Relaxed crystal structures

TlScSe2 (R-3m), relaxed in r2SCAN:
{"group": "R-3m", "cell": {"a": 3.958, "c": 23.125}, "sites": [["Tl", "3a", 0, 0, 0], ["Sc", "3b", 0, 0, 0.5], ["Se", "6c", 0, 0, 0.2314]]}

TlScSe2 (P63/mmc), relaxed in r2SCAN:
{"group": "P6_3/mmc", "cell": {"a": 3.947, "c": 15.475}, "sites": [["Tl", "2d", "1/3", "2/3", 0.75], ["Sc", "2a", 0, 0, 0], ["Se", "4f", "1/3", "2/3", 0.0971]]}

Tl3Sc3Te2Se4 (C2/m), relaxed in r2SCAN:
{"group": "C2/m", "cell": {"a": 7.033, "b": 12.157, "c": 8.267, "beta": 107.22}, "sites": [["Sc", "2b", 0, 0.5, 0], ["Sc", "4g", 0, 0.179, 0], ["Tl", "2c", 0, 0, 0.5], ["Tl", "4h", 0, 0.6813, 0.5], ["Te", "4i", 0.2402, 0, 0.216], ["Se", "8j", 0.2327, 0.3367, 0.1851]]}

AgCu2Sc3Se6 (P31m), relaxed in r2SCAN:
{"group": "P31m", "cell": {"a": 6.853, "c": 6.478}, "sites": [["Sc", "3c", 0.3383, 0, 0], ["Se", "1a", 0, 0, 0.1956], ["Se", "2b", "1/3", "2/3", 0.2255], ["Ag", "1a", 0, 0, 0.584], ["Cu", "2b", "1/3", "2/3", 0.5967], ["Se", "3c", 0.6517, 0, 0.7506]]}

AgCu2Sc3TeSe5 (P31m), relaxed in r2SCAN:
{"group": "P31m", "cell": {"a": 6.957, "c": 6.527}, "sites": [["Sc", "3c", 0.3484, 0, 0], ["Te", "1a", 0, 0, 0.2247], ["Se", "2b", "1/3", "2/3", 0.2242], ["Ag", "1a", 0, 0, 0.6331], ["Cu", "2b", "1/3", "2/3", 0.5959], ["Se", "3c", 0.6461, 0, 0.75]]}

AgCu2Sc3Se6 (C2/m), relaxed in r2SCAN:
{"group": "C2/m", "cell": {"a": 20.245, "b": 3.905, "c": 6.489, "beta": 91.22}, "sites": [["Sc", "2a", 0, 0, 0], ["Sc", "4i", 0.3376, 0, -0.008], ["Ag", "2c", 0, 0, 0.5], ["Cu", "4i", 0.7772, 0, 0.6141], ["Se", "4i", 0.1123, 0, 0.2399], ["Se", "4i", 0.4449, 0, 0.233], ["Se", "4i", 0.7799, 0, 0.2364]]}

AgCu2Sc3Se6 (P2/m), relaxed in r2SCAN:
{"group": "P2/m", "cell": {"a": 6.708, "b": 3.907, "c": 19.469, "beta": 90.62}, "sites": [["Sc", "1a", 0, 0, 0], ["Sc", "1e", 0.5, 0.5, 0], ["Sc", "2m", -0.001, 0, 0.3267], ["Sc", "2n", 0.4874, 0.5, 0.3321], ["Ag", "1c", 0, 0, 0.5], ["Ag", "1h", 0.5, 0.5, 0.5], ["Cu", "2m", 0.6558, 0, 0.1245], ["Cu", "2n", 0.8334, 0.5, 0.2067], ["Se", "2m", 0.3272, 0, 0.077], ["Se", "2n", 0.8423, 0.5, 0.0812], ["Se", "2m", 0.6509, 0, 0.2498], ["Se", "2n", 0.1657, 0.5, 0.2511], ["Se", "2m", 0.33, 0, 0.4097], ["Se", "2n", 0.8289, 0.5, 0.4074]]}

CuScSe2 (C2/m), relaxed in r2SCAN:
{"group": "I2/m", "cell": {"a": 6.696, "b": 3.895, "c": 12.891, "beta": 90.95}, "sites": [["Sc", "2a", 0, 0, 0], ["Sc", "2c", 0.5, 0.5, 0], ["Cu", "4i", 0.6573, 0, 0.1876], ["Se", "4i", 0.3276, 0, 0.1165], ["Se", "4i", 0.6557, 0, 0.3767]]}

AgCu2Sc3Se6 (C2/m), relaxed in r2SCAN:
{"group": "C2/m", "cell": {"a": 20.169, "b": 3.9, "c": 9.482, "beta": 136.52}, "sites": [["Sc", "2a", 0, 0, 0], ["Sc", "4i", 0.332, 0, -0.0001], ["Ag", "2d", 0, 0.5, 0.5], ["Cu", "4i", 0.3184, 0, 0.6197], ["Se", "4i", 0.5218, 0, 0.231], ["Se", "4i", 0.8558, 0, 0.2289], ["Se", "4i", 0.1965, 0, 0.2459]]}
